Relaxed structures: amorphous Hf60Ta31Al9 oxide

A learned potential made each cell by melting and quenching, and DFT then relaxed it at 0 K.

A cell of the glass, with its volume free (Al3Hf19O65Ta9), relaxed in r2SCAN+rVV10:
96
Lattice="10.5369 0 0 0 10.5369 0 0 0 10.5369" pbc="T T T"
Ta 4.262 8.087 0.096
O 6.183 4.621 0.186
O 8.416 3.327 0.458
O 6.125 2.028 0.746
Ta 7.93 5.158 0.726
Hf 4.487 3.385 0.808
Hf 0.822 9.337 0.802
O 5.392 9.381 0.947
Ta 0.861 4.386 0.981
O 9.924 7.68 1.125
Hf 9.735 1.621 1.179
O 1.132 0.766 1.27
Hf 8.023 8.796 1.269
O 2.435 3.489 1.43
O 9.509 10.15 1.357
O 7.112 6.87 1.54
O 3.809 7.006 1.498
O 9.69 5.197 1.766
O 4.075 1.904 2.271
O 1.508 5.866 2.258
Hf 5.16 0.186 2.529
O 0.293 2.987 2.548
O 7.196 10.12 2.548
O 1.197 8.5 2.62
O 8.475 1.976 2.679
O 4.573 4.359 2.717
Hf 2.132 1.663 2.811
Ta 10.509 6.989 2.84
O 7.499 4.753 2.953
O 3.229 10.264 3.109
O 8.575 7.805 3.238
Hf 3.439 5.989 3.271
Ta 7.028 6.502 3.483
O 6.064 1.911 3.593
Hf 9.148 3.628 3.74
Al 4.692 2.955 3.843
O 5.269 6.823 3.818
O 0.951 0.487 4.125
Hf 7.593 0.771 4.197
O 10.233 5.376 4.219
O 3.063 2.388 4.506
Hf 2.11 9.238 4.504
O 5.676 10.164 4.507
O 2.463 7.247 4.575
O 2.544 4.853 4.763
O 0.041 7.788 4.769
O 9.238 1.952 4.958
O 8.893 9.945 5.094
O 7.757 6.869 5.286
O 8.02 4.084 5.439
Al 8.967 8.227 5.403
O 5.127 3.663 5.466
Hf 1.05 6.051 5.674
Ta 10.454 0.637 5.777
O 3.645 9.339 5.76
O 6.777 1.205 6.161
Hf 3.146 3.527 6.269
Al 8.182 5.548 6.393
O 1.16 9.728 6.371
Ta 5.098 10.366 6.376
O 0.692 2.103 6.666
Hf 6.667 3.135 6.694
O 4.177 1.591 6.905
O 1.478 4.644 6.993
O 9.741 5.856 7.024
O 6.352 9.215 7.131
O 8.956 8.289 7.228
O 4.039 5.168 7.397
O 6.857 5.234 7.431
O 9.474 0.429 7.501
O 1.255 7.158 7.5
O 8.416 2.915 8.104
Hf 2.057 8.979 8.236
Hf 7.917 9.845 8.239
O 3.863 10.037 8.202
O 2.617 3.085 8.287
Hf 10.238 2.088 8.479
O 5.849 3.19 8.609
Hf 2.392 5.495 8.6
Hf 9.828 7.135 8.642
Ta 3.178 1.326 8.681
O 1.433 0.568 8.82
Hf 5.454 5.392 8.835
O 6.563 0.625 8.953
O 3.166 7.371 9.017
O 0.403 8.678 9.408
O 5.628 7.195 9.643
Ta 7.149 2.216 9.732
O 8.558 5.92 9.723
O 8.209 8.672 9.786
O 8.914 1.109 9.876
O 3.761 4.796 10.001
O 0.856 5.556 9.987
O 3.792 1.745 10.321
O 0.284 2.937 10.314
O 2.685 9.26 10.521

A cell of the glass, with its volume free (Al3Hf19O70Ta11), relaxed in r2SCAN+rVV10:
103
Lattice="10.9303 0 0 0 10.9303 0 0 0 10.9303" pbc="T T T"
O 0.817 1.16 0.065
Ta 6.632 9.857 0.051
O 10.046 6.265 0.15
O 1.78 7.215 0.4
O 7.645 6.944 0.491
O 10.893 8.751 0.534
Hf 2.546 0.699 0.731
O 3.591 2.433 0.664
O 4.71 6.088 0.73
O 10.841 3.573 0.815
O 4.923 10.803 0.819
O 5.957 2.782 1.017
Ta 0.732 5.287 0.969
O 8.197 4.234 1.179
O 2.634 4.846 1.189
O 8.298 9.627 1.193
Ta 4.427 4.087 1.34
Hf 9.268 7.771 1.466
O 9.048 1.794 1.731
O 5.917 8.835 1.763
Hf 6.175 6.807 1.911
O 2.125 10.025 1.945
Ta 1.248 8.455 2.158
O 10.921 6.739 2.393
O 1.675 1.893 2.461
Hf 7.365 2.863 2.482
O 6.006 4.761 2.5
Hf 8.942 10.916 2.605
O 6.953 0.656 2.709
Hf 10.723 2.667 2.678
O 2.555 7.08 2.808
O 10.368 9.303 2.829
Ta 5.234 10.452 2.78
O 4.049 0.914 2.883
O 0.739 4.51 3.004
O 8.001 7.31 3.073
O 3.875 3.633 3.257
O 10.532 0.844 3.615
O 9.013 3.439 3.733
O 5.146 6.882 3.69
O 3.966 9.3 3.718
Hf 2.803 1.95 4.078
Hf 1.198 6.109 4.114
Al 3.631 7.616 4.183
O 1.183 8.332 4.23
Hf 5.018 4.932 4.434
O 6.484 3.125 4.503
O 8.707 10.271 4.544
O 5.79 10.427 4.733
O 2.095 0.063 4.812
Al 7.779 7.056 4.801
Hf 0.195 10.148 4.779
O 6.855 5.61 5.018
O 3.091 5.903 4.98
O 1.388 2.866 5.221
Hf 8.251 4.185 5.479
O 9.223 6.148 5.491
O 4.24 1.417 5.669
Hf 3.832 10.182 5.74
Ta 7.372 10.303 5.817
O 3.517 8.13 5.933
O 7.209 8.288 5.898
O 0.808 6.119 6.103
O 10.32 8.711 6.122
O 7.249 1.24 6.233
O 4.707 4.101 6.235
O 10.697 0.493 6.341
Ta 5.751 2.396 6.376
O 9.794 3.405 6.509
Ta 0.279 2.244 6.606
O 7.051 3.854 7.045
Ta 10.16 7.139 6.976
Hf 2.541 6.775 7.089
O 5.416 9.819 7.323
O 2.722 10.168 7.38
O 8.216 10.007 7.469
O 5.758 6.685 7.852
O 8.658 7.128 8.092
Hf 6.861 8.297 8.092
O 5.352 2.446 8.246
Hf 5.467 4.767 8.207
O 3.4 5.381 8.155
O 0.749 7.188 8.25
O 0.971 2.482 8.303
O 10.662 9.481 8.947
Hf 3.845 9.798 8.904
Al 9.151 10.359 8.912
O 2.972 7.774 8.993
O 9.428 1.078 9.288
O 9.504 4.039 9.483
O 6.869 4.925 9.618
O 3.696 0.715 9.687
O 7.982 9.217 9.705
Ta 1.02 8.495 9.828
O 5.538 8.818 9.774
Hf 10.678 2.403 9.887
O 4.458 4.171 10.103
O 1.331 5.04 10.075
O 6.719 0.621 10.204
Hf 5.14 1.94 10.216
Hf 3.131 5.877 10.176
O 2.257 9.804 10.3
Ta 8.451 5.127 10.535

A cell of the glass, with its volume free (Al2Hf20O68Ta10), relaxed in r2SCAN+rVV10:
100
Lattice="10.8521 0 0 0 10.8521 0 0 0 10.8521" pbc="T T T"
O 8.593 1.188 0.163
O 8.698 4.209 0.202
Al 0.316 8.498 0.226
O 10.753 6.755 0.337
O 5.899 1.444 0.626
O 3.584 3.272 0.567
Hf 7.882 8.329 0.604
O 3.344 10.194 0.654
Ta 5.296 10.449 0.707
O 1.111 4.476 0.791
O 2.951 6.312 0.785
O 9.64 9.386 0.764
O 0.765 0.563 0.95
Hf 1.659 2.469 0.914
O 6.241 4.02 1.192
O 6.025 8.652 1.421
Hf 7.515 2.395 1.614
Hf 4.379 4.884 1.615
O 1.364 8.506 1.643
Hf 9.797 0.287 1.964
Hf 1.293 6.228 1.976
O 9.538 2.293 2.112
O 8.01 7.303 2.331
Ta 1.993 10.378 2.36
O 7.815 0.352 2.513
O 2.698 1.382 2.527
O 5.081 10.766 2.531
O 4.583 6.664 2.707
O 0.867 2.856 2.788
O 10.48 5.27 2.828
O 2.655 4.799 2.886
O 8.18 4.068 3.097
Hf 6.165 7.706 3.345
O 0.291 10.552 3.269
O 6.44 2.249 3.451
O 4.908 4.36 3.614
Ta 10.076 3.386 3.666
Hf 8.967 6.182 3.76
O 2.738 9.696 3.92
O 1.738 6.886 3.967
Ta 6.273 0.212 4.06
Hf 2.352 2.935 4.209
O 6.924 9.313 4.201
Ta 6.583 4.007 4.313
O 6.952 5.988 4.288
Hf 3.551 6.078 4.449
O 10.137 7.491 4.584
O 9.364 1.99 4.753
O 0.63 3.537 5.064
O 4.997 7.516 5.077
O 9.267 4.761 5.224
O 4.781 10.849 5.169
O 2.442 1.474 5.475
O 3.197 4.353 5.508
O 7.168 0.922 5.604
Ta 0.817 7.29 5.713
Hf 2.911 10.479 5.777
O 6.159 3.765 6.088
O 2.918 6.887 6.288
O 1.324 9.05 6.269
Ta 8.785 1.226 6.449
O 0.857 5.604 6.532
O 9.624 10.416 6.583
Hf 10.366 4.054 6.835
Hf 4.895 7.842 7.037
O 10.599 1.969 7.102
O 8.496 3.096 7.209
O 10.232 7.656 7.195
Hf 2.799 4.913 7.449
O 6.848 7.911 7.406
O 3.845 9.533 7.413
Al 6.947 3.766 7.643
O 1.734 0.13 7.822
O 1.323 3.543 7.933
Hf 0.018 9.504 7.852
O 4.488 6.173 8.132
O 7.737 0.83 8.189
O 7.285 5.37 8.247
Hf 8.464 7.1 8.187
O 3.882 3.488 8.402
O 9.888 5.274 8.489
Ta 0.892 1.798 8.649
O 10.391 0.347 9.115
O 2.082 5.975 9.101
O 9.086 8.946 9.084
O 6.374 3.224 9.256
Hf 3.005 10.177 9.302
Ta 8.514 0.004 9.591
O 4.748 0.325 9.601
O 1.177 9.043 9.624
O 4.066 8.432 9.692
O 2.47 1.476 9.858
Hf 4.558 2.358 9.856
Ta 3.643 6.65 9.881
O 0.164 2.758 10.149
O 7.885 6.821 10.202
Hf 6.993 4.915 10.279
Hf 10.45 4.823 10.369
O 7.001 9.908 10.459
O 5.179 5.777 10.697

A cell of the glass, with its volume free (Al2Hf20O68Ta10), relaxed in r2SCAN+rVV10:
100
Lattice="10.9799 0 0 0 10.9799 0 0 0 10.9799" pbc="T T T"
O 10.373 4.769 0.244
Hf 2.268 9.96 0.221
Hf 5.758 9.976 0.297
O 2.753 1.652 0.726
O 4.785 8.121 0.661
O 8 2.597 0.845
O 5.714 0.948 0.893
Ta 8.451 7.968 0.882
Hf 2.703 6.816 1.017
O 6.861 6.868 1.018
O 4.748 3.21 1.407
O 2.186 4.739 1.425
O 0.736 6.827 1.517
O 3.975 10.359 1.624
O 9.56 9.244 1.869
Ta 4.078 1.358 2.044
O 1.975 8.828 1.998
O 6.837 9.251 2.045
O 0.085 2.399 2.122
Hf 0.198 4.997 2.127
O 4.256 6.338 2.323
Al 5.61 7.659 2.325
Hf 9 2.36 2.414
O 9.266 6.79 2.38
O 6.429 4.855 2.726
O 9.461 4.258 2.941
O 2.152 0.522 2.954
Hf 0.012 8.111 3.002
Hf 4.524 4.459 3.101
O 8.844 0.507 3.238
O 3.283 2.723 3.329
Ta 8.229 9.792 3.449
Ta 1.344 2.203 3.504
Hf 8.033 5.566 3.468
Hf 3.123 9.782 3.527
O 6.929 7.346 3.697
O 4.661 0.486 3.845
O 4.676 8.476 3.773
O 7.67 2.748 3.903
O 1.138 4.091 3.856
O 0.296 6.395 4.026
O 9.516 8.838 4.356
O 1.308 8.95 4.374
O 6.8 9.928 4.737
O 5.47 3.753 4.839
O 3.363 5.134 4.82
O 0.45 1.686 5.041
Ta 6.085 7.973 5.343
Hf 1.451 5.512 5.403
O 8.103 5.094 5.469
Ta 7.262 3.207 5.622
O 3.033 10.305 5.551
Hf 5.324 0.093 5.72
O 5.351 6.402 5.916
O 6.479 1.61 6.326
Ta 1.561 9.253 6.274
O 8.902 2.463 6.433
Ta 4.52 4.613 6.407
O 7.56 7.794 6.52
O 5.042 9.126 6.518
O 0.533 4.314 6.624
O 1.571 7.297 6.55
O 3.666 2.925 6.705
Hf 0.003 2.459 6.868
O 0.119 10.037 7.037
O 6.316 4.326 7.204
O 7.32 10.33 7.226
O 3.239 5.467 7.486
Hf 7.89 5.898 7.456
O 4.393 0.349 7.597
O 1.413 1.142 7.66
Hf 8.18 1.01 7.903
O 2.522 9.062 8
O 9.373 7.118 8.165
Hf 3.16 1.92 8.281
Ta 4.412 9.527 8.372
O 10.09 1.611 8.458
O 9.024 4.611 8.532
Hf 8 8.879 8.457
Al 0.009 0.057 8.63
Hf 2.482 6.991 8.58
O 4.435 7.59 8.815
O 9.293 10.332 8.805
O 6.964 6.928 8.955
O 0.9 5.925 9.122
O 7.06 1.665 9.29
O 1.956 3.19 9.331
O 6.069 9.532 9.255
Ta 10.131 5.718 9.604
O 4.439 2.594 9.738
O 3.897 10.373 10.064
O 0.89 10.663 10.09
Hf 5.581 6.498 10.313
O 6.153 4.661 10.365
O 3.539 5.73 10.407
O 2.231 8.082 10.443
O 9.602 7.278 10.632
O 7.757 9.278 10.692
Hf 6.314 2.732 10.762
Hf 3.038 3.603 10.847
